Relaxed surfaces of MnTa3Al4Fe8 (Pm-3m)

Miller indices refer to the conventional cell with roughly a = 5.8 Å. A slab's termination, or an adsorbate's site, needn't be the most stable one. Unless it was free, the lattice is the bulk crystal's, which may come from another functional.

A (110) slab (24 Al, 48 Fe, 6 Mn and 18 Ta atoms), relaxed in r2SCAN with the first 32 atoms held:
96
Lattice="8.2206 0 0 0 11.6257 0 0 0 25.2122" pbc="T T F"
Ta 0 0 11.56
Mn 4.11 0 11.56
Fe 2.092 1.427 11.56
Fe 6.129 1.427 11.56
Al 0 2.906 11.56
Al 4.11 2.906 11.56
Fe 2.092 4.385 11.56
Fe 6.129 4.385 11.56
Ta 0 5.813 11.56
Mn 4.11 5.813 11.56
Fe 2.092 7.24 11.56
Fe 6.129 7.24 11.56
Al 0 8.719 11.56
Al 4.11 8.719 11.56
Fe 2.092 10.198 11.56
Fe 6.129 10.198 11.56
Al 2.055 0 13.615
Al 6.165 0 13.615
Fe 4.11 1.427 13.579
Ta 2.055 2.906 13.615
Ta 6.165 2.906 13.615
Fe 4.11 4.385 13.579
Al 2.055 5.813 13.615
Al 6.165 5.813 13.615
Fe 4.11 7.24 13.579
Ta 2.055 8.719 13.615
Ta 6.165 8.719 13.615
Fe 4.11 10.198 13.579
Fe 0 1.427 13.652
Fe 0 4.385 13.652
Fe 0 7.24 13.652
Fe 0 10.198 13.652
Mn 0 0 7.436
Fe 2.023 1.402 7.39
Fe 6.198 1.402 7.39
Al 0 2.906 7.353
Al 4.11 2.906 7.384
Fe 2.023 4.411 7.39
Fe 6.198 4.411 7.39
Mn 0 5.813 7.436
Fe 2.023 7.214 7.39
Fe 6.198 7.214 7.39
Al 0 8.719 7.353
Al 4.11 8.719 7.384
Fe 2.023 10.224 7.39
Fe 6.198 10.224 7.39
Ta 4.11 0 7.455
Ta 4.11 5.813 7.455
Fe 0 1.448 9.444
Fe 0 4.365 9.444
Fe 0 7.261 9.444
Fe 0 10.178 9.444
Al 2.065 0 9.546
Al 6.155 0 9.546
Fe 4.11 1.413 9.503
Ta 2.059 2.906 9.483
Ta 6.162 2.906 9.483
Fe 4.11 4.4 9.503
Al 2.065 5.813 9.546
Al 6.155 5.813 9.546
Fe 4.11 7.226 9.503
Ta 2.059 8.719 9.483
Ta 6.162 8.719 9.483
Fe 4.11 10.213 9.503
Mn 0 0 15.61
Al 0 2.907 15.628
Mn 0 5.813 15.609
Al 0 8.719 15.628
Ta 4.11 0 15.704
Fe 2.029 1.453 15.714
Fe 6.192 1.453 15.714
Al 4.11 2.905 15.694
Fe 2.029 4.36 15.715
Fe 6.192 4.36 15.715
Ta 4.11 5.813 15.704
Fe 2.029 7.266 15.715
Fe 6.192 7.266 15.715
Al 4.11 8.721 15.694
Fe 2.029 10.173 15.714
Fe 6.192 10.173 15.714
Fe 0 1.352 17.602
Fe 0 4.465 17.603
Fe 0 7.16 17.603
Fe 0 10.274 17.602
Al 2.066 0 17.841
Al 6.155 0 17.841
Fe 4.11 1.46 17.813
Ta 1.99 2.906 17.765
Ta 6.231 2.906 17.765
Fe 4.11 4.344 17.811
Al 2.071 5.813 17.844
Al 6.149 5.813 17.844
Fe 4.11 7.281 17.811
Ta 1.99 8.719 17.765
Ta 6.231 8.719 17.765
Fe 4.11 10.166 17.813

A (100) slab (16 Al, 32 Fe, 4 Mn and 12 Ta atoms), relaxed in r2SCAN with the first 32 atoms held:
64
Lattice="8.2206 0 0 0 8.2206 0 0 0 25.0983" pbc="T T F"
Al 0 0 10.356
Al 4.11 0 10.356
Ta 2.055 2.055 10.356
Ta 6.165 2.055 10.356
Al 0 4.11 10.356
Al 4.11 4.11 10.356
Ta 2.055 6.165 10.356
Ta 6.165 6.165 10.356
Fe 2.019 0 11.835
Fe 6.202 0 11.835
Fe 0 2.019 11.835
Fe 4.11 2.092 11.835
Fe 2.092 4.11 11.835
Fe 6.129 4.11 11.835
Fe 4.11 6.129 11.835
Fe 0 6.202 11.835
Mn 0 0 13.263
Ta 4.11 0 13.263
Al 2.055 2.055 13.263
Al 6.165 2.055 13.263
Ta 0 4.11 13.263
Mn 4.11 4.11 13.263
Al 2.055 6.165 13.263
Al 6.165 6.165 13.263
Fe 2.019 0 14.69
Fe 6.202 0 14.69
Fe 0 2.019 14.69
Fe 4.11 2.092 14.69
Fe 2.092 4.11 14.69
Fe 6.129 4.11 14.69
Fe 4.11 6.129 14.69
Fe 0 6.202 14.69
Mn 0 0 7.342
Mn 4.11 4.11 7.342
Al 2.055 2.055 7.446
Al 6.165 2.055 7.446
Al 2.055 6.165 7.446
Al 6.165 6.165 7.446
Ta 4.11 0 7.471
Ta 0 4.11 7.471
Fe 2.083 0 8.817
Fe 6.137 0 8.817
Fe 4.11 2.027 8.817
Fe 0 2.083 8.817
Fe 2.027 4.11 8.817
Fe 6.193 4.11 8.817
Fe 0 6.137 8.817
Fe 4.11 6.193 8.817
Al 0 0 16.04
Al 4.11 4.11 16.04
Ta 2.055 2.055 16.208
Ta 6.165 2.055 16.208
Ta 2.055 6.165 16.208
Ta 6.165 6.165 16.208
Al 4.11 0 16.252
Al 0 4.11 16.252
Fe 1.829 0 17.863
Fe 6.391 0 17.863
Fe 0 1.829 17.863
Fe 4.11 2.281 17.863
Fe 2.281 4.11 17.863
Fe 5.94 4.11 17.863
Fe 4.11 5.94 17.863
Fe 0 6.391 17.863

A (210) slab (32 Al, 64 Fe, 8 Mn and 24 Ta atoms, net moment 2.6 μB), relaxed in r2SCAN with the first 48 atoms held:
128
Lattice="11.6257 0 0 -5.8129 12.9979 0 0 0 24.66" pbc="T T F"
Ta 0 1.3 10.711
Al 2.906 1.3 10.711
Ta 5.813 1.3 10.711
Al 8.719 1.3 10.711
Ta -2.906 7.799 10.711
Al 0 7.799 10.711
Ta 2.906 7.799 10.711
Al 5.813 7.799 10.711
Fe -1.427 5.838 11.326
Fe 1.427 5.838 11.326
Fe 4.385 5.838 11.326
Fe 7.24 5.838 11.326
Fe -4.385 12.313 11.372
Fe -1.427 12.313 11.372
Fe 1.427 12.313 11.372
Fe 4.385 12.313 11.372
Al 0 3.899 12.011
Ta 2.906 3.899 12.011
Al 5.813 3.899 12.011
Ta 8.719 3.899 12.011
Al -2.906 10.398 12.011
Mn 0 10.398 12.011
Al 2.906 10.398 12.011
Mn 5.813 10.398 12.011
Fe -1.427 8.483 12.649
Fe 1.427 8.483 12.649
Fe 4.385 8.483 12.649
Fe 7.24 8.483 12.649
Fe 1.427 1.961 12.695
Fe 4.385 1.961 12.695
Fe 7.24 1.961 12.695
Fe 10.198 1.961 12.695
Al 0 0 13.311
Ta 2.906 0 13.311
Al 5.813 0 13.311
Ta 8.719 0 13.311
Al -2.906 6.499 13.311
Ta 0 6.499 13.311
Al 2.906 6.499 13.311
Ta 5.813 6.499 13.311
Fe -4.385 11.037 13.926
Fe -1.427 11.037 13.926
Fe 1.427 11.037 13.926
Fe 4.385 11.037 13.926
Fe -1.427 4.515 13.972
Fe 1.427 4.515 13.972
Fe 4.385 4.515 13.972
Fe 7.24 4.515 13.972
Fe -1.308 11.427 7.337
Fe 1.308 11.427 7.337
Fe -4.495 11.463 7.345
Fe 4.495 11.463 7.345
Fe -1.347 4.851 7.397
Fe 1.347 4.851 7.397
Fe 4.436 4.815 7.473
Fe 7.189 4.815 7.473
Al 0 2.67 7.953
Al 5.813 2.665 8.019
Al -2.904 9.196 8.017
Al 2.904 9.196 8.017
Ta 2.895 2.697 8.064
Ta 8.731 2.697 8.064
Ta 0 9.256 8.123
Ta 5.813 9.277 8.122
Fe 4.413 0.638 8.592
Fe 7.213 0.638 8.592
Fe 1.406 0.663 8.6
Fe 10.22 0.663 8.6
Fe -1.372 7.111 8.568
Fe 1.372 7.111 8.568
Fe 4.461 7.115 8.562
Fe 7.165 7.115 8.562
Al 2.91 5.24 9.414
Al 8.716 5.24 9.414
Ta -2.904 11.725 9.392
Ta 2.904 11.725 9.392
Mn 0 5.196 9.472
Mn 5.813 5.156 9.491
Al 0 11.719 9.51
Al 5.813 11.721 9.513
Fe -1.448 3.293 9.981
Fe 1.448 3.293 9.981
Fe 4.333 3.265 10.004
Fe 7.292 3.265 10.004
Fe -1.423 9.759 10.06
Fe 1.423 9.759 10.06
Fe 4.393 9.759 10.062
Fe 7.233 9.759 10.062
Mn 0 2.577 14.607
Al 2.909 2.594 14.603
Mn 5.813 2.591 14.612
Al 8.716 2.594 14.603
Ta -2.905 9.098 14.629
Al 0 9.079 14.592
Ta 2.905 9.098 14.629
Al 5.813 9.079 14.595
Fe 1.463 0.649 15.281
Fe 4.35 0.65 15.276
Fe 7.276 0.65 15.276
Fe 10.163 0.649 15.281
Fe -1.451 7.121 15.291
Fe 1.451 7.121 15.291
Fe 4.358 7.124 15.292
Fe 7.268 7.124 15.292
Al 0 5.148 15.91
Al 5.813 5.146 15.905
Ta 2.91 5.18 15.891
Ta 8.716 5.18 15.891
Ta 0 11.679 15.909
Ta 5.813 11.677 15.91
Al -2.907 11.637 15.955
Al 2.907 11.637 15.955
Fe -1.427 3.195 16.564
Fe 1.427 3.195 16.564
Fe 4.388 3.193 16.573
Fe 7.238 3.193 16.573
Fe -1.333 9.68 16.677
Fe 1.333 9.68 16.677
Fe 4.478 9.677 16.682
Fe 7.147 9.677 16.682
Al 0 1.344 17.129
Ta 2.907 1.319 17.11
Al 5.813 1.339 17.124
Ta 8.719 1.319 17.11
Al -2.907 7.795 17.171
Al 2.907 7.795 17.171
Mn 0 7.562 17.286
Mn 5.813 7.557 17.282

A (111) slab (16 Al, 32 Fe, 4 Mn and 12 Ta atoms, net moment 5 μB), relaxed in r2SCAN with the first 20 atoms held:
64
Lattice="8.2206 0 0 -4.1103 7.1193 0 0 0 28.3242" pbc="T T F"
Fe 0 2.331 12.514
Fe 4.11 2.373 12.454
Fe -2.092 5.954 12.514
Fe 2.092 5.954 12.514
Mn 0 0 13.338
Ta 4.11 0 13.338
Ta -2.055 3.56 13.338
Ta 2.055 3.56 13.338
Fe 2.019 1.165 14.162
Fe 6.202 1.165 14.162
Fe 0 4.746 14.222
Fe 4.11 4.788 14.162
Al 0 2.373 15.016
Al 4.11 2.373 15.016
Al -2.055 5.933 15.016
Al 2.055 5.933 15.016
Fe 0 0 15.81
Fe -2.019 3.581 15.87
Fe 2.019 3.581 15.87
Fe 0 7.077 15.87
Fe 0 2.332 7.474
Fe 4.11 2.299 7.677
Al -2.006 3.669 8.286
Al 2.006 3.669 8.286
Al 0 6.948 8.278
Al 4.11 7.049 8.373
Fe 2.168 1.259 9.023
Fe 6.052 1.259 9.023
Fe 4.11 4.586 9.148
Fe 0 4.705 9.186
Ta -2.055 5.936 9.914
Ta 2.055 5.936 9.914
Ta 0 2.365 9.971
Mn 4.11 2.348 10.085
Fe 4.11 0.003 10.805
Fe 2.089 3.55 10.815
Fe 6.131 3.55 10.815
Fe 4.11 7.117 10.881
Al 2.059 1.181 11.641
Al 6.161 1.181 11.641
Al 0 4.746 11.66
Al 4.11 4.762 11.679
Ta 2.063 1.185 16.683
Ta 6.158 1.185 16.683
Ta 4.11 4.744 16.672
Mn 0 4.752 16.692
Fe 0 2.381 17.589
Fe -2.044 5.926 17.591
Fe 2.044 5.926 17.591
Fe 4.11 2.388 17.708
Al -1.975 3.589 18.302
Al 1.975 3.589 18.302
Al 0 7.068 18.334
Al 0 0 18.429
Fe 2.056 1.211 19.248
Fe 6.165 1.211 19.248
Fe 4.11 4.634 19.257
Fe 0 4.761 19.26
Ta 0 2.337 20.009
Ta -2.072 5.948 19.991
Ta 2.072 5.948 19.991
Fe 2.822 3.133 20.568
Fe 5.399 3.133 20.568
Mn 4.11 0.912 20.732

A (111) slab (16 Al, 32 Fe, 4 Mn and 12 Ta atoms, net moment 3.7 μB), relaxed in r2SCAN with the first 20 atoms held:
64
Lattice="8.2206 0 0 -4.1103 7.1193 0 0 0 28.3242" pbc="T T F"
Fe 0 2.331 12.514
Fe 4.11 2.373 12.454
Fe -2.092 5.954 12.514
Fe 2.092 5.954 12.514
Mn 0 0 13.338
Ta 4.11 0 13.338
Ta -2.055 3.56 13.338
Ta 2.055 3.56 13.338
Fe 2.019 1.165 14.162
Fe 6.202 1.165 14.162
Fe 0 4.746 14.222
Fe 4.11 4.788 14.162
Al 0 2.373 15.016
Al 4.11 2.373 15.016
Al -2.055 5.933 15.016
Al 2.055 5.933 15.016
Fe 0 0 15.81
Fe -2.019 3.581 15.87
Fe 2.019 3.581 15.87
Fe 0 7.077 15.87
Fe 0 2.412 7.525
Fe 4.11 2.329 7.636
Al -2.031 3.696 8.267
Al 2.031 3.696 8.267
Al 0 6.931 8.266
Al 4.11 7.107 8.339
Fe 2.202 1.276 9.011
Fe 6.018 1.276 9.011
Fe 4.11 4.612 9.125
Fe 0 4.676 9.125
Ta -2.062 5.943 9.915
Ta 2.062 5.943 9.915
Ta 0 2.358 9.992
Mn 4.11 2.37 10.077
Fe 4.11 0.009 10.784
Fe 2.077 3.554 10.803
Fe 6.144 3.554 10.803
Fe 4.11 7.105 10.881
Al 2.056 1.181 11.655
Al 6.164 1.181 11.655
Al 0 4.751 11.651
Al 4.11 4.754 11.675
Ta 2.061 1.185 16.683
Ta 6.159 1.185 16.683
Ta 4.11 4.745 16.672
Mn 0 4.753 16.694
Fe 0 2.38 17.594
Fe -2.048 5.928 17.597
Fe 2.048 5.928 17.597
Fe 4.11 2.385 17.71
Al -1.977 3.59 18.301
Al 1.977 3.59 18.301
Al 0 7.065 18.33
Al 0 0.001 18.427
Fe 2.058 1.213 19.25
Fe 6.162 1.213 19.25
Fe 4.11 4.633 19.26
Fe 0 4.758 19.268
Ta 0 2.338 20.011
Ta -2.069 5.95 19.993
Ta 2.069 5.95 19.993
Fe 2.823 3.129 20.576
Fe 5.398 3.129 20.576
Mn 4.11 0.903 20.733
